Relaxed structures: FrIBrCl

One point defect at a time was put into FrIBrCl: Cl interstitial; F interstitial. The perfect cell has 32 atoms. Its lattice was held, and the atoms relaxed.

FrIBrCl (R3m), relaxed in HSE06:
{"group": "R3m", "cell": {"a": 6.707, "c": 12.866}, "sites": [["Br", "3a", 0, 0, 0.3033], ["Cl", "3a", 0, 0, 0.7104], ["Fr", "3a", 0, 0, 0.0013], ["I", "3a", 0, 0, 0.5116]]}

FrIBrCl (R3m), relaxed in r2SCAN+D4:
{"group": "R3m", "cell": {"a": 6.511, "c": 12.699}, "sites": [["Br", "3a", 0, 0, 0.299], ["Cl", "3a", 0, 0, 0.7144], ["Fr", "3a", 0, 0, 0.002], ["I", "3a", 0, 0, 0.511]]}

A neutral Cl interstitial in FrIBrCl (R3m), 32-atom cell, spin-polarized, relaxed in HSE06:
33
Lattice="6.7069 -3.8723 -8.5772 -6.7069 -3.8723 -8.5772 0 7.7445 -8.5772" pbc="T T T"
Cl -0.106 0.028 -22.002
I -0.035 0.02 -19.453
Cl 0.079 -3.825 -17.809
Cl -3.35 1.986 -17.724
Cl 3.385 1.994 -17.729
Fr 0.052 3.727 -17.462
Fr 3.336 -1.853 -17.211
Fr -3.269 -1.792 -17.187
Br 0.023 0.007 -16.768
I 0.151 -3.956 -15.262
I 3.294 2.031 -15.169
I -3.461 1.93 -15.139
Cl -3.031 -2.074 -13.476
Cl 3.423 -1.977 -13.522
Cl -0.328 2.947 -13.117
Fr -3.26 -5.742 -12.854
Fr 0.163 -0.427 -12.913
Fr 6.438 0.311 -12.868
Fr -3.004 5.684 -12.948
Br 0.261 -4.115 -12.593
Br -3.648 1.837 -12.492
Br 3.214 2.048 -12.487
I -3.11 -1.951 -10.915
I 3.422 -1.909 -10.931
I -0.148 3.544 -10.7
Cl 0.127 0.183 -9.008
Fr -6.612 -3.796 -8.564
Br 3.432 -1.829 -8.285
Br -3.193 -1.846 -8.244
Br -0.01 4.013 -8.032
I 0.14 0.476 -6.516
Cl 0.31 -2.243 -5.996
Br 0.156 0.546 -3.857

A neutral Cl interstitial in FrIBrCl (R3m), 32-atom cell, spin-polarized, relaxed in PBEsol:
33
Lattice="6.4239 -3.7088 -8.4119 -6.4239 -3.7088 -8.4119 0 7.4177 -8.4119" pbc="T T T"
Cl -0.035 0.022 -21.618
I 0 0.011 -19.061
Cl 0.068 -3.652 -17.518
Cl -3.225 1.899 -17.417
Cl 3.277 1.907 -17.421
Fr 3.213 -1.778 -16.885
Fr -3.125 -1.748 -16.87
Br 0.032 0.017 -16.376
I 0.111 -3.778 -14.962
I 3.184 1.918 -14.855
I -3.269 1.845 -14.837
Cl 3.274 -1.907 -13.271
Cl -3.016 -1.936 -13.235
Cl -0.235 2.838 -12.955
Fr -2.921 5.467 -12.691
Fr -3.185 -5.534 -12.626
Fr 0.115 -0.419 -12.631
Fr 6.259 0.257 -12.648
Br 0.186 -3.961 -12.301
Br -3.372 1.746 -12.172
Br 3.108 1.896 -12.174
I -3.033 -1.856 -10.669
I 3.259 -1.841 -10.689
I -0.082 3.467 -10.532
Cl 0.091 0.242 -8.934
Fr 0.048 -3.833 -8.764
Fr -6.344 -3.587 -8.439
Br -3.043 -1.788 -7.998
Br 3.234 -1.772 -8.032
Br 0.015 3.893 -7.877
I 0.109 0.533 -6.425
Cl 0.237 -2.212 -5.911
Br 0.122 0.455 -3.757

A neutral Cl interstitial in FrIBrCl (R3m), 32-atom cell, spin-polarized, relaxed in r2SCAN:
33
Lattice="6.5789 -3.7983 -8.5251 -6.5789 -3.7983 -8.5251 0 7.5966 -8.5251" pbc="T T T"
Cl 0.013 0.026 -21.899
Fr -0.066 -3.534 -21.345
I 0.025 0.001 -19.321
Cl 0.065 -3.762 -17.732
Cl 3.348 1.946 -17.656
Cl -3.287 1.933 -17.648
Fr 0.036 3.638 -17.366
Fr -3.21 -1.8 -17.106
Fr 3.295 -1.817 -17.102
Br 0.036 -0.015 -16.617
I 0.086 -3.874 -15.155
I 3.295 1.948 -15.062
I -3.299 1.894 -15.045
Cl -3.136 -1.973 -13.4
Cl 3.319 -1.933 -13.419
Cl -0.102 2.909 -13.148
Fr 0.076 -0.41 -12.782
Fr -3.049 5.618 -12.836
Br 0.126 -4.035 -12.472
Br -3.36 1.813 -12.362
Br 3.273 1.912 -12.367
I -3.142 -1.9 -10.807
I 3.307 -1.876 -10.817
I -0.023 3.555 -10.707
Cl 0.075 0.243 -9.02
Fr -6.518 -3.692 -8.552
Br -3.138 -1.833 -8.122
Br 3.288 -1.818 -8.141
Br 0.024 3.994 -8.028
I 0.081 0.549 -6.496
Cl 0.148 -2.202 -5.999
Fr 3.269 -1.9 -4.284
Br 0.084 0.482 -3.812

A neutral Cl interstitial in FrIBrCl (R3m), 32-atom cell, spin-polarized, relaxed in r2SCAN+D4:
33
Lattice="6.5106 -3.7589 -8.4659 -6.5106 -3.7589 -8.4659 0 7.5178 -8.4659" pbc="T T T"
Cl 0.035 0.023 -21.758
Fr -0.023 -3.508 -21.208
I 0.037 0.001 -19.18
Cl 0.057 -3.715 -17.627
Cl -3.253 1.916 -17.538
Cl 3.325 1.931 -17.543
Fr -3.175 -1.789 -16.993
Fr 3.262 -1.795 -16.985
Br 0.039 -0.004 -16.48
I 0.072 -3.83 -15.052
I -3.247 1.878 -14.938
I 3.278 1.92 -14.949
Cl -3.139 -1.943 -13.313
Cl 3.275 -1.914 -13.328
Cl -0.05 2.871 -13.084
Fr 0.056 -0.413 -12.681
Fr -3.036 5.566 -12.741
Fr 3.219 5.624 -12.718
Br 0.1 -4.001 -12.376
Br -3.283 1.797 -12.257
Br 3.266 1.869 -12.262
I -3.13 -1.879 -10.721
I 3.261 -1.858 -10.729
I 0.003 3.533 -10.649
Cl 0.061 0.24 -8.977
Fr 0.04 -3.904 -8.798
Fr -6.461 -3.647 -8.506
Br 3.238 -1.802 -8.056
Br -3.11 -1.816 -8.043
Br 0.03 3.962 -7.974
I 0.062 0.56 -6.455
Cl 0.118 -2.18 -5.97
Br 0.063 0.457 -3.772

A neutral F interstitial in FrIBrCl (R3m), 32-atom cell, spin-polarized, relaxed in HSE06:
33
Lattice="6.7069 -3.8723 -8.5772 -6.7069 -3.8723 -8.5772 0 7.7445 -8.5772" pbc="T T T"
Cl -0.009 -0.011 -21.985
Fr -0.029 -3.772 -21.383
Fr 3.309 1.878 -21.449
I -0.008 0.023 -19.426
Cl 0.086 -3.818 -17.728
Cl -3.356 1.933 -17.695
Cl 3.408 1.972 -17.715
Fr 3.277 -1.866 -17.259
Fr -3.282 -1.887 -17.174
Fr -6.599 3.813 -17.125
Br 0.007 0.045 -16.75
I 0.022 -3.874 -15.162
I 3.354 1.973 -15.154
I -3.359 1.917 -15.14
Cl 3.432 -1.991 -13.689
Cl -3.392 -1.98 -13.409
Cl -0.174 3.629 -13.189
Fr -0.004 -0.091 -12.906
Fr 3.298 5.74 -12.943
Br -0.017 -3.912 -12.487
Br -3.4 1.876 -12.458
Br 3.299 1.94 -12.473
I 3.494 -1.945 -11.091
I -3.329 -1.953 -10.85
I -0.077 3.726 -10.683
Cl 0.055 0.057 -9.054
Fr 0.153 -3.826 -8.494
Br 3.593 -1.898 -8.461
Br -3.27 -1.909 -8.171
Br 0.003 3.795 -7.972
F 1.111 -1.866 -6.468
I -0.018 0.106 -6.54
Br -0.033 0.019 -3.901

A neutral F interstitial in FrIBrCl (R3m), 32-atom cell, spin-polarized, relaxed in PBEsol:
33
Lattice="6.4239 -3.7088 -8.4119 -6.4239 -3.7088 -8.4119 0 7.4177 -8.4119" pbc="T T T"
Cl 0.003 -0.009 -21.611
Fr -0.015 -3.621 -20.989
I -0.002 0.015 -19.048
Cl 0.059 -3.68 -17.429
Cl -3.198 1.853 -17.398
Cl 3.264 1.885 -17.426
Fr 3.14 -1.795 -16.932
Fr -3.155 -1.824 -16.847
Fr -6.333 3.662 -16.808
Br 0.001 0.036 -16.369
I 0.01 -3.721 -14.866
I 3.212 1.895 -14.864
I -3.206 1.838 -14.84
Cl 3.307 -1.903 -13.475
Cl -3.246 -1.884 -13.199
Cl -0.16 3.474 -13.002
Fr 0.002 -0.087 -12.658
Fr 3.188 5.505 -12.65
Fr -3.241 5.514 -12.631
Br -0.007 -3.75 -12.188
Br -3.242 1.798 -12.161
Br 3.164 1.851 -12.183
I 3.345 -1.867 -10.877
I -3.194 -1.866 -10.638
I -0.072 3.569 -10.495
Cl 0.02 0.079 -8.934
Fr 0.111 -3.667 -8.35
Br 3.401 -1.831 -8.249
Br -3.148 -1.823 -7.957
Br -0.001 3.641 -7.788
I -0.048 0.156 -6.411
F 1.126 -1.827 -6.322
Br -0.029 0.031 -3.774

A neutral F interstitial in FrIBrCl (R3m), 32-atom cell, spin-polarized, relaxed in r2SCAN:
33
Lattice="6.5789 -3.7983 -8.5251 -6.5789 -3.7983 -8.5251 0 7.5966 -8.5251" pbc="T T T"
Cl -0.001 -0.01 -21.888
Fr -0.02 -3.716 -21.269
I -0.003 0.017 -19.305
Cl 0.065 -3.767 -17.649
Cl -3.28 1.897 -17.624
Cl 3.336 1.933 -17.641
Fr 3.224 -1.84 -17.152
Fr -3.23 -1.863 -17.076
Fr -6.489 3.75 -17.038
Br 0.006 0.036 -16.611
I 0.015 -3.808 -15.062
I 3.288 1.939 -15.058
I -3.285 1.883 -15.044
Cl 3.367 -1.945 -13.61
Cl -3.323 -1.931 -13.365
Cl -0.154 3.576 -13.176
Fr 0.001 -0.083 -12.828
Fr -3.32 5.648 -12.8
Fr 3.257 5.64 -12.843
Br -0.008 -3.836 -12.369
Br 3.243 1.899 -12.363
Br -3.32 1.845 -12.346
I 3.412 -1.908 -10.987
I -3.27 -1.912 -10.782
I -0.067 3.671 -10.649
Cl 0.039 0.052 -9.047
Fr 0.119 -3.759 -8.464
Br 3.484 -1.869 -8.342
Br -3.221 -1.87 -8.083
Br 0.001 3.735 -7.919
I -0.029 0.126 -6.505
F 1.125 -1.859 -6.403
Br -0.021 0.014 -3.852

A neutral F interstitial in FrIBrCl (R3m), 32-atom cell, spin-polarized, relaxed in r2SCAN+D4:
33
Lattice="6.5106 -3.7589 -8.4659 -6.5106 -3.7589 -8.4659 0 7.5178 -8.4659" pbc="T T T"
Cl -0.002 -0.008 -21.753
Fr -0.022 -3.68 -21.12
I -0.003 0.017 -19.171
Cl 0.071 -3.73 -17.538
Cl -3.24 1.876 -17.519
Cl 3.304 1.916 -17.531
Fr -3.195 -1.842 -16.959
Fr 3.197 -1.822 -17.028
Fr -6.416 3.709 -16.927
Br 0.01 0.033 -16.484
I 0.021 -3.769 -14.953
I -3.249 1.863 -14.939
I 3.253 1.919 -14.949
Cl 3.313 -1.92 -13.502
Cl -3.291 -1.913 -13.29
Cl -0.152 3.534 -13.103
Fr 3.221 5.583 -12.767
Fr 0 -0.085 -12.738
Fr -3.283 5.592 -12.714
Br -0.007 -3.798 -12.267
Br -3.287 1.826 -12.251
Br 3.206 1.878 -12.259
I 3.369 -1.885 -10.881
I -3.234 -1.894 -10.707
I -0.064 3.638 -10.582
Cl 0.047 0.051 -9.007
Fr 0.116 -3.73 -8.429
Br 3.459 -1.85 -8.242
Br -3.18 -1.851 -8.015
Br 0.001 3.698 -7.858
I -0.032 0.145 -6.466
F 1.084 -1.851 -6.358
Br -0.025 0.019 -3.819
